Relaxed surfaces of LaSb3S6 (P21/m)

Miller indices refer to the conventional cell with roughly a = 11.7 Å, b = 3.9 Å, c = 11.9 Å, beta = 104.0°. A slab's termination, or an adsorbate's site, needn't be the most stable one. Unless it was free, the lattice is the bulk crystal's, which may come from another functional.

A (001) slab (2 La, 12 S and 6 Sb atoms), relaxed in r2SCAN+rVV10:
20
Lattice="3.9022 0 0 0 11.449 0 0 0 28.4187" pbc="T T F"
S 0.976 8.165 7.704
S 2.927 10.878 9.099
Sb 2.927 8.378 9.265
Sb 0.976 0.162 10.77
S 0.976 3.609 11.719
S 0.976 9.386 11.726
Sb 2.927 5.153 12.32
S 2.927 0.693 12.827
S 0.976 7.125 13.811
La 2.927 9.384 13.948
La 0.976 2.065 14.47
S 2.927 4.324 14.608
S 0.976 10.756 15.592
Sb 0.976 6.296 16.099
S 2.927 2.063 16.693
S 2.927 7.84 16.7
Sb 2.927 11.287 17.649
Sb 0.976 3.071 19.154
S 0.976 0.571 19.319
S 2.927 3.284 20.715

A (001) slab with CO added as an adsorbate (1 C, 4 La, 1 O, 24 S and 12 Sb atoms), relaxed in r2SCAN+rVV10 with the first 20 atoms held:
42
Lattice="7.8044 0 0 0 11.449 0 0 0 28.4187" pbc="T T F"
S 0.976 8.165 6.454
S 4.878 8.165 6.454
S 2.927 10.878 7.849
S 6.829 10.878 7.849
Sb 2.927 8.378 8.015
Sb 6.829 8.378 8.015
Sb 0.976 0.162 9.52
Sb 4.878 0.162 9.52
S 0.976 3.609 10.469
S 4.878 3.609 10.469
S 0.976 9.386 10.476
S 4.878 9.386 10.476
Sb 2.927 5.153 11.07
Sb 6.829 5.153 11.07
S 2.927 0.693 11.577
S 6.829 0.693 11.577
S 0.976 7.125 12.561
S 4.878 7.125 12.561
La 2.927 9.384 12.698
La 6.829 9.384 12.698
La 0.976 2.064 13.221
La 4.878 2.065 13.22
S 2.926 4.324 13.358
S 6.829 4.324 13.357
S 0.974 10.756 14.341
S 4.88 10.756 14.342
Sb 0.976 6.296 14.849
Sb 4.877 6.296 14.849
S 2.927 2.063 15.443
S 6.828 2.063 15.442
S 2.927 7.84 15.45
S 6.829 7.839 15.451
Sb 2.927 11.289 16.405
Sb 6.826 11.283 16.389
Sb 0.974 3.071 17.905
Sb 4.882 3.072 17.899
S 0.973 0.571 18.066
S 4.877 0.573 18.069
S 2.93 3.291 19.461
S 6.828 3.277 19.467
O 2.837 11.175 21.201
C 2.031 0.453 21.508

A (001) slab (4 La, 24 S and 12 Sb atoms), relaxed in HSE06+D4 with the first 20 atoms held:
40
Lattice="7.8044 0 0 0 11.449 0 0 0 28.4187" pbc="T T F"
S 0.976 8.165 6.454
S 4.878 8.165 6.454
S 2.927 10.878 7.849
S 6.829 10.878 7.849
Sb 2.927 8.378 8.015
Sb 6.829 8.378 8.015
Sb 0.976 0.162 9.52
Sb 4.878 0.162 9.52
S 0.976 3.609 10.469
S 4.878 3.609 10.469
S 0.976 9.386 10.476
S 4.878 9.386 10.476
Sb 2.927 5.153 11.07
Sb 6.829 5.153 11.07
S 2.927 0.693 11.577
S 6.829 0.693 11.577
S 0.976 7.125 12.561
S 4.878 7.125 12.561
La 2.927 9.384 12.698
La 6.829 9.384 12.698
La 0.976 2.073 13.18
La 4.878 2.073 13.18
S 2.927 4.326 13.346
S 6.829 4.326 13.346
S 0.976 10.768 14.285
S 4.878 10.768 14.285
Sb 0.976 6.3 14.828
Sb 4.878 6.3 14.828
S 2.927 2.039 15.376
S 6.829 2.039 15.376
S 2.927 7.832 15.412
S 6.829 7.832 15.412
Sb 2.927 11.269 16.316
Sb 6.829 11.269 16.316
Sb 0.976 3.041 17.757
Sb 4.878 3.041 17.757
S 0.976 0.561 17.947
S 4.878 0.561 17.947
S 2.927 3.247 19.3
S 6.829 3.247 19.3

A (001) slab with CO added as an adsorbate (1 C, 4 La, 1 O, 24 S and 12 Sb atoms), relaxed in HSE06+D4 with the first 20 atoms held:
42
Lattice="7.8044 0 0 0 11.449 0 0 0 28.4187" pbc="T T F"
S 0.976 8.165 6.454
S 4.878 8.165 6.454
S 2.927 10.878 7.849
S 6.829 10.878 7.849
Sb 2.927 8.378 8.015
Sb 6.829 8.378 8.015
Sb 0.976 0.162 9.52
Sb 4.878 0.162 9.52
S 0.976 3.609 10.469
S 4.878 3.609 10.469
S 0.976 9.386 10.476
S 4.878 9.386 10.476
Sb 2.927 5.153 11.07
Sb 6.829 5.153 11.07
S 2.927 0.693 11.577
S 6.829 0.693 11.577
S 0.976 7.125 12.561
S 4.878 7.125 12.561
La 2.927 9.384 12.698
La 6.829 9.384 12.698
La 0.975 2.072 13.172
La 4.877 2.073 13.171
S 2.926 4.328 13.344
S 6.829 4.328 13.344
S 0.973 10.764 14.29
S 4.88 10.765 14.29
Sb 0.976 6.301 14.828
Sb 4.877 6.301 14.828
S 2.925 2.034 15.355
S 6.827 2.035 15.355
S 2.927 7.832 15.412
S 6.829 7.831 15.412
Sb 2.921 11.282 16.337
Sb 6.819 11.276 16.318
Sb 0.972 3.089 17.691
Sb 4.88 3.089 17.686
S 0.972 0.611 17.935
S 4.875 0.611 17.938
S 2.928 3.344 19.221
S 6.827 3.329 19.227
O 2.933 11.206 21.084
C 2.141 0.491 21.391

A (001) slab (2 La, 12 S and 6 Sb atoms), relaxed in RPBE:
20
Lattice="3.9022 0 0 0 11.449 0 0 0 28.533" pbc="T T F"
S 0.976 8.511 7.232
Sb 2.927 8.633 8.84
S 2.927 11.163 8.974
Sb 0.976 0.222 10.786
S 0.976 9.369 11.629
S 0.976 3.608 11.699
Sb 2.927 5.143 12.359
S 2.927 0.719 12.89
S 0.976 7.153 13.857
La 2.927 9.404 13.921
La 0.976 2.045 14.612
S 2.927 4.296 14.676
S 0.976 10.73 15.643
Sb 0.976 6.306 16.174
S 2.927 7.841 16.834
S 2.927 2.08 16.904
Sb 2.927 11.227 17.747
S 0.976 0.286 19.559
Sb 0.976 2.816 19.693
S 2.927 2.938 21.301

A (001) slab with H added as an adsorbate (1 H, 4 La, 24 S and 12 Sb atoms, net moment 0.3 μB), relaxed in RPBE with the first 32 atoms held:
41
Lattice="7.8044 0 0 0 11.449 0 0 0 28.533" pbc="T T F"
S 0.976 8.511 5.982
S 4.878 8.511 5.982
Sb 2.927 8.633 7.59
Sb 6.829 8.633 7.59
S 2.927 11.163 7.724
S 6.829 11.163 7.724
Sb 0.976 0.222 9.536
Sb 4.878 0.222 9.536
S 0.976 3.608 10.449
S 4.878 3.608 10.449
S 0.976 9.369 10.379
S 4.878 9.369 10.379
Sb 2.927 5.143 11.109
Sb 6.829 5.143 11.109
S 2.927 0.719 11.64
S 6.829 0.719 11.64
S 0.976 7.153 12.607
S 4.878 7.153 12.607
La 2.927 9.404 12.671
La 6.829 9.404 12.671
La 0.976 2.045 13.362
La 4.878 2.045 13.362
S 2.927 4.296 13.426
S 6.829 4.296 13.426
S 0.976 10.73 14.393
S 4.878 10.73 14.393
Sb 0.976 6.306 14.924
Sb 4.878 6.306 14.924
S 2.927 7.841 15.584
S 6.829 7.841 15.584
S 2.927 2.08 15.654
S 6.829 2.08 15.654
Sb 6.825 11.205 16.378
Sb 2.922 11.276 16.531
S 0.948 0.163 18.344
S 4.909 0.161 18.34
Sb 0.607 2.556 18.992
Sb 5.247 2.554 18.986
S 2.92 2.557 20.59
H 2.917 1.213 20.761
S 6.827 2.184 20.838

A (001) slab with H added as an adsorbate (1 H, 4 La, 24 S and 12 Sb atoms, net moment 1 μB), relaxed in RPBE with the first 32 atoms held:
41
Lattice="7.8044 0 0 0 11.449 0 0 0 28.533" pbc="T T F"
S 0.976 8.511 5.982
S 4.878 8.511 5.982
Sb 2.927 8.633 7.59
Sb 6.829 8.633 7.59
S 2.927 11.163 7.724
S 6.829 11.163 7.724
Sb 0.976 0.222 9.536
Sb 4.878 0.222 9.536
S 0.976 3.608 10.449
S 4.878 3.608 10.449
S 0.976 9.369 10.379
S 4.878 9.369 10.379
Sb 2.927 5.143 11.109
Sb 6.829 5.143 11.109
S 2.927 0.719 11.64
S 6.829 0.719 11.64
S 0.976 7.153 12.607
S 4.878 7.153 12.607
La 2.927 9.404 12.671
La 6.829 9.404 12.671
La 0.976 2.045 13.362
La 4.878 2.045 13.362
S 2.927 4.296 13.426
S 6.829 4.296 13.426
S 0.976 10.73 14.393
S 4.878 10.73 14.393
Sb 0.976 6.306 14.924
Sb 4.878 6.306 14.924
S 2.927 7.841 15.584
S 6.829 7.841 15.584
S 2.927 2.08 15.654
S 6.829 2.08 15.654
Sb 2.968 11.244 16.469
Sb 6.788 11.243 16.465
S 0.975 0.267 18.277
S 4.877 0.415 18.321
Sb 4.878 2.958 18.444
H 0.976 10.42 18.683
Sb 0.975 4.224 19.102
S 2.959 3.12 20.125
S 6.796 3.118 20.125

A (001) slab with H added as an adsorbate (1 H, 4 La, 24 S and 12 Sb atoms, net moment 1 μB), relaxed in RPBE with the first 32 atoms held:
41
Lattice="7.8044 0 0 0 11.449 0 0 0 28.533" pbc="T T F"
S 0.976 8.511 5.982
S 4.878 8.511 5.982
Sb 2.927 8.633 7.59
Sb 6.829 8.633 7.59
S 2.927 11.163 7.724
S 6.829 11.163 7.724
Sb 0.976 0.222 9.536
Sb 4.878 0.222 9.536
S 0.976 3.608 10.449
S 4.878 3.608 10.449
S 0.976 9.369 10.379
S 4.878 9.369 10.379
Sb 2.927 5.143 11.109
Sb 6.829 5.143 11.109
S 2.927 0.719 11.64
S 6.829 0.719 11.64
S 0.976 7.153 12.607
S 4.878 7.153 12.607
La 2.927 9.404 12.671
La 6.829 9.404 12.671
La 0.976 2.045 13.362
La 4.878 2.045 13.362
S 2.927 4.296 13.426
S 6.829 4.296 13.426
S 0.976 10.73 14.393
S 4.878 10.73 14.393
Sb 0.976 6.306 14.924
Sb 4.878 6.306 14.924
S 2.927 7.841 15.584
S 6.829 7.841 15.584
S 2.927 2.08 15.654
S 6.829 2.08 15.654
Sb 2.917 11.211 16.535
Sb 6.847 11.208 16.528
H 0.974 4.528 17.206
Sb 4.876 2.994 18.065
S 0.977 0.191 18.239
Sb 0.974 3.02 18.176
S 4.878 0.469 18.32
S 2.93 3.46 19.663
S 6.822 3.46 19.663

A (001) slab with H added as an adsorbate (1 H, 4 La, 24 S and 12 Sb atoms, net moment 0.3 μB), relaxed in RPBE with the first 32 atoms held:
41
Lattice="7.8044 0 0 0 11.449 0 0 0 28.533" pbc="T T F"
S 0.976 8.511 5.982
S 4.878 8.511 5.982
Sb 2.927 8.633 7.59
Sb 6.829 8.633 7.59
S 2.927 11.163 7.724
S 6.829 11.163 7.724
Sb 0.976 0.222 9.536
Sb 4.878 0.222 9.536
S 0.976 3.608 10.449
S 4.878 3.608 10.449
S 0.976 9.369 10.379
S 4.878 9.369 10.379
Sb 2.927 5.143 11.109
Sb 6.829 5.143 11.109
S 2.927 0.719 11.64
S 6.829 0.719 11.64
S 0.976 7.153 12.607
S 4.878 7.153 12.607
La 2.927 9.404 12.671
La 6.829 9.404 12.671
La 0.976 2.045 13.362
La 4.878 2.045 13.362
S 2.927 4.296 13.426
S 6.829 4.296 13.426
S 0.976 10.73 14.393
S 4.878 10.73 14.393
Sb 0.976 6.306 14.924
Sb 4.878 6.306 14.924
S 2.927 7.841 15.584
S 6.829 7.841 15.584
S 2.927 2.08 15.654
S 6.829 2.08 15.654
Sb 2.907 11.244 16.433
Sb 6.863 11.249 16.451
S 4.88 0.606 18.192
S 0.976 0.008 18.386
H 4.878 10.968 19.006
Sb 0.972 2.164 19.728
Sb 4.874 2.903 20.508
S 2.885 1.691 21.343
S 6.862 1.696 21.346

A (001) slab (4 La, 24 S and 12 Sb atoms), relaxed in RPBE with the first 32 atoms held:
40
Lattice="7.8044 0 0 0 11.449 0 0 0 28.533" pbc="T T F"
S 0.976 8.511 5.982
S 4.878 8.511 5.982
Sb 2.927 8.633 7.59
Sb 6.829 8.633 7.59
S 2.927 11.163 7.724
S 6.829 11.163 7.724
Sb 0.976 0.222 9.536
Sb 4.878 0.222 9.536
S 0.976 3.608 10.449
S 4.878 3.608 10.449
S 0.976 9.369 10.379
S 4.878 9.369 10.379
Sb 2.927 5.143 11.109
Sb 6.829 5.143 11.109
S 2.927 0.719 11.64
S 6.829 0.719 11.64
S 0.976 7.153 12.607
S 4.878 7.153 12.607
La 2.927 9.404 12.671
La 6.829 9.404 12.671
La 0.976 2.045 13.362
La 4.878 2.045 13.362
S 2.927 4.296 13.426
S 6.829 4.296 13.426
S 0.976 10.73 14.393
S 4.878 10.73 14.393
Sb 0.976 6.306 14.924
Sb 4.878 6.306 14.924
S 2.927 7.841 15.584
S 6.829 7.841 15.584
S 2.927 2.08 15.654
S 6.829 2.08 15.654
Sb 2.924 11.23 16.502
Sb 6.826 11.226 16.485
S 0.971 0.288 18.309
S 4.873 0.286 18.309
Sb 0.973 2.816 18.453
Sb 4.876 2.814 18.455
S 2.923 2.929 20.064
S 6.827 2.923 20.065

A (10-1) slab (4 La, 24 S and 12 Sb atoms), relaxed in r2SCAN+rVV10:
40
Lattice="3.9022 0 0 0 14.8161 0 0 0 34.735" pbc="T T F"
Sb 0.976 9.319 7.919
S 2.927 7.823 8.548
S 0.976 10.603 9.903
S 0.976 3.225 10.085
Sb 2.927 4.954 10.604
S 2.927 0.459 11.298
S 0.976 6.917 11.518
La 2.927 9.061 11.539
Sb 0.976 1.796 12.212
S 2.927 4.275 12.929
S 0.976 10.74 13.031
Sb 2.927 13.099 13.622
La 0.976 5.994 14.373
S 2.927 8.157 14.368
S 0.976 14.477 14.495
Sb 0.976 10.02 15.375
S 2.927 11.801 15.821
S 2.927 4.469 16
Sb 0.976 2.065 16.638
S 0.976 7.155 17.234
S 2.927 0.662 17.501
Sb 2.927 5.753 18.097
S 0.976 3.348 18.735
S 0.976 10.832 18.914
Sb 2.927 12.613 19.36
S 2.927 8.156 20.24
La 2.927 1.824 20.362
S 0.976 14.477 20.367
Sb 0.976 9.535 21.113
S 2.927 11.893 21.704
S 0.976 3.543 21.807
Sb 2.927 6.021 22.523
S 2.927 0.9 23.217
La 0.976 13.572 23.196
S 0.976 7.359 23.437
Sb 0.976 2.864 24.131
S 2.927 4.592 24.65
S 2.927 12.031 24.832
S 0.976 14.811 26.187
Sb 2.927 13.314 26.816

A (10-2) slab (4 La, 24 S and 12 Sb atoms), relaxed in r2SCAN+rVV10:
40
Lattice="3.9022 0 0 0 23.7922 0 0 0 29.6801" pbc="T T F"
S 0.976 10.766 7.925
S 2.927 7.712 8.049
Sb 0.976 17.23 8.046
S 2.927 15.609 8.109
Sb 2.927 12.222 9.032
Sb 0.976 8.672 9.299
S 0.976 17.725 10.357
S 0.976 13.707 10.544
S 2.927 10.747 10.944
La 2.927 15.714 11.349
La 0.976 11.838 12.888
S 0.976 0.774 13.341
S 0.976 16.755 13.32
Sb 0.976 7.342 13.433
S 2.927 21.572 13.48
S 2.927 5.697 13.629
S 2.927 13.821 13.643
S 2.927 9.786 13.84
Sb 2.927 2.199 14.432
Sb 2.927 18.795 14.845
Sb 0.976 22.469 14.835
Sb 0.976 15.272 15.248
S 0.976 7.686 15.84
S 0.976 3.651 16.037
S 0.976 11.775 16.052
Sb 2.927 10.129 16.248
S 0.976 19.692 16.2
S 2.927 16.698 16.339
S 2.927 0.717 16.36
La 2.927 5.634 16.793
La 0.976 1.757 18.331
S 0.976 6.725 18.737
S 2.927 3.764 19.136
S 2.927 23.539 19.323
Sb 2.927 8.8 20.381
Sb 0.976 5.25 20.648
Sb 2.927 0.242 21.634
S 0.976 1.863 21.571
S 0.976 9.76 21.631
S 2.927 6.706 21.755

A (100) slab (2 La, 12 S and 6 Sb atoms), relaxed in r2SCAN+rVV10:
20
Lattice="3.9022 0 0 0 11.6243 0 0 0 25.0231" pbc="T T F"
Sb 0.976 8.904 7.904
S 0.976 5.72 8.128
S 0.976 11.295 8.203
Sb 2.927 4.239 8.756
S 2.927 8.537 9.468
S 0.976 2.157 10.102
La 2.927 11.553 10.363
S 2.927 4.97 11.137
S 0.976 10.137 12.063
Sb 0.976 3.408 12.189
Sb 2.927 8.216 12.834
S 2.927 1.487 12.96
S 0.976 6.655 13.886
La 0.976 0.072 14.66
S 2.927 9.467 14.921
S 0.976 3.087 15.555
Sb 0.976 7.386 16.267
S 2.927 0.329 16.82
S 2.927 5.904 16.895
Sb 2.927 2.72 17.119
